Cubic Y2Hg3P4 from first principles

This crystal was modelled from Sc2Hg3P4 (P-43m; itself a randomly generated crystal) by replacing Sc by Y.

Method
r2SCAN: meta-GGA DFT (VASP), gave the structure
PBEsol: plane-wave DFT (GPAW), relaxed for itself
PET-OMat-S: machine-learned potential, relaxed for itself
PBE0: hybrid DFT (VASP), at the r2SCAN geometry

Computing times, on virtual CPUs of a shared Intel Xeon server
Method | k-points | One run
r2SCAN (VASP) | 4×4×4 | not given
PBEsol (GPAW) | 4×4×4 | 63 s on 2 CPUs
r2SCAN (Quantum ESPRESSO) | 4×4×4 | not given
PBE0 (VASP) | 2×2×2 | not given
G0W0@PBE (VASP) | 2×2×2 | not given
PET-OMat-S | n/a | under 1 s on 1 CPU
One run is the wall time to compute the 9-atom cell from scratch, at fixed geometry with those k-points, plus any analysis of its bands, orbitals and charges, which differs between methods.

Spin-orbit coupling is left out of the properties listed below, though the crystal holds Hg. The formation energy's elemental references include orthorhombic P.

Properties
Property | r2SCAN | PBEsol | PET-OMat-S | PBE0
Band gap (eV) | 0.56 | 0.42 | n/a | 1.67
Formation energy (eV/atom) | −0.498 | −0.442 | −0.415 | n/a
Volume per atom (Å³) | 27.11 | 26.38 | 27.47 | n/a
Bulk modulus (GPa) | n/a | 64 | 57 | n/a
Harmonic-mean electron mass (m_e) | 0.088 | 0.079 | n/a | n/a
Harmonic-mean hole mass (m_e) | 0.26 | 0.24 | n/a | n/a
Shear modulus (GPa) | n/a | 18 | 20 | n/a
Debye temperature from elasticity (K) | n/a | 192 | 202 | n/a

In r2SCAN the gap is indirect; the valence edge is mainly P p; the conduction edge is mainly Hg s and P s.

Stability
At 0 K, r2SCAN finds no imaginary vibration at the zone centre.

Structure
The crystal is cubic, P-43m (No. 215), with a = 6.249 Å. Its sites are P 4e (0.246, 0.246, 0.754); Y 1b (1/2, 1/2, 1/2), 1a (0, 0, 0); Hg 3d (0, 0, 1/2).